Relaxed point defects in Li17Zn15N16 (Cmm2)

Each is one defect in a periodic cell, named by the atoms that it adds and removes. Nearby atoms may have rearranged, and its site needn't be the most stable one. Unless it was free, the lattice is the bulk crystal's, which may come from another functional.

One N vacancy (Li51N47Zn45), relaxed in r2SCAN:
143
Lattice="0 0 9.7108 -10.2968 -6.8665 0 20.5935 0 0" pbc="T T T"
Li 8.569 -5.296 0.028
Li 12.025 -5.296 0.028
Li -5.074 -5.214 0
Li 5.074 -5.214 0
Zn 6.852 -3.507 0.023
Zn 13.742 -3.507 0.023
Zn -3.469 -3.37 0.021
Zn 0 -3.447 0.007
Zn 3.469 -3.37 0.021
N -6.861 -5.181 1.224
N 0 -5.185 1.222
N 6.861 -5.181 1.224
N -3.449 -5.099 1.232
N 3.449 -5.099 1.232
N 10.297 -5.078 1.245
N 0 -1.761 1.233
N 6.892 -1.759 1.24
N 13.702 -1.759 1.24
N 3.46 -1.699 1.23
N 17.133 -1.699 1.23
Li -3.474 -6.804 2.309
Li 3.474 -6.804 2.309
Li 0 -0.019 2.349
Zn 8.573 -5.179 2.423
Zn 12.021 -5.179 2.423
Zn -5.128 -5.146 2.424
Zn -1.768 -5.107 2.4
Zn 1.768 -5.107 2.4
Zn 5.128 -5.146 2.424
Li 6.82 -3.521 2.423
Li 13.773 -3.521 2.423
Li -3.453 -3.406 2.437
Li 0 -3.438 2.443
Li 3.453 -3.406 2.437
Zn -1.704 -1.726 2.412
Zn 1.704 -1.726 2.412
Zn 5.166 -1.721 2.442
Zn 15.427 -1.721 2.442
Li 3.447 -0.012 2.397
Li 17.146 -0.012 2.397
Li 0 -6.753 2.464
Li 10.297 -3.515 2.503
Zn 8.301 -1.725 2.614
Zn 12.293 -1.725 2.614
N -8.582 -6.863 3.637
N 8.582 -6.863 3.637
N -1.719 -3.439 3.65
N 1.719 -3.439 3.65
N 8.601 -3.421 3.638
N 11.992 -3.421 3.638
N 5.163 0 3.644
N 8.601 -0.017 3.613
N 11.993 -0.017 3.613
N 15.431 0 3.644
N 5.162 -3.433 3.66
N 15.431 -3.433 3.66
Zn 0 -6.865 4.841
Li -1.716 -5.14 4.843
Li 1.716 -5.14 4.843
Zn 3.434 -0.003 4.839
Zn 17.16 -0.003 4.839
Li 8.579 -5.16 4.864
Li 12.014 -5.16 4.864
Li -5.149 -5.149 4.858
Li 5.149 -5.149 4.858
Zn -3.433 -3.435 4.864
Zn 0 -3.422 4.859
Zn 3.433 -3.435 4.864
Zn 6.851 -3.428 4.876
Zn 10.297 -3.442 4.873
Zn 13.742 -3.428 4.876
Li -1.721 -1.719 4.851
Li 1.721 -1.719 4.851
Li 5.143 -1.718 4.869
Li 8.602 -1.72 4.941
Li 11.991 -1.719 4.941
Li 15.45 -1.718 4.869
Zn 0 -0.01 4.857
Zn 6.851 -0.001 4.866
Zn 13.742 -0.001 4.866
N 0 -5.157 6.043
N -3.423 -5.159 6.065
N 3.423 -5.159 6.065
N -6.877 -5.135 6.056
N 6.877 -5.135 6.056
N 10.297 -5.139 6.068
N 0 -1.717 6.065
N 3.443 -1.722 6.052
N 6.888 -1.715 6.074
N 10.297 -1.72 6.06
N 13.705 -1.715 6.074
N 17.151 -1.722 6.052
Li 10.297 -3.423 7.226
Li 10.297 -0.01 7.195
Zn -5.159 -5.167 7.296
Zn 5.159 -5.167 7.296
Zn 8.58 -5.192 7.293
Zn 12.014 -5.192 7.293
Zn -1.708 -5.135 7.273
Zn 1.708 -5.135 7.273
Li -3.446 -3.438 7.297
Li 0 -3.4 7.29
Li 3.446 -3.438 7.297
Li 6.867 -3.424 7.296
Li 13.726 -3.424 7.296
Zn -1.736 -1.702 7.288
Zn 1.736 -1.702 7.288
Zn 5.149 -1.697 7.296
Zn 8.591 -1.695 7.298
Zn 12.002 -1.695 7.298
Zn 15.445 -1.697 7.296
Li 3.44 -0.004 7.264
Li 17.153 -0.004 7.264
Li -3.433 -6.857 7.364
Li 3.433 -6.857 7.364
Li 0 -0.028 7.365
N -1.725 -3.435 8.496
N 1.725 -3.435 8.496
N 5.171 -3.431 8.495
N 8.6 -3.408 8.525
N 11.994 -3.408 8.525
N 15.423 -3.431 8.495
N 1.745 -0.004 8.474
N 5.151 0 8.47
N 8.61 0 8.49
N 11.984 0 8.49
N 15.443 0 8.47
N 18.849 -0.004 8.474
Zn 0 -6.575 9.495
Zn 10.297 -3.681 9.559
Li -3.448 -6.828 9.703
Li 3.448 -6.828 9.703
Li -1.882 -5.147 9.698
Li 1.882 -5.147 9.698
Li -1.648 -1.656 9.705
Li 1.648 -1.656 9.705
Li 5.259 -1.656 9.707
Li 15.335 -1.656 9.707
Li 8.392 -1.647 9.652
Li 12.202 -1.647 9.652
Li 0 -0.024 9.681
Zn 3.469 -0.038 9.66
Zn 17.124 -0.038 9.66
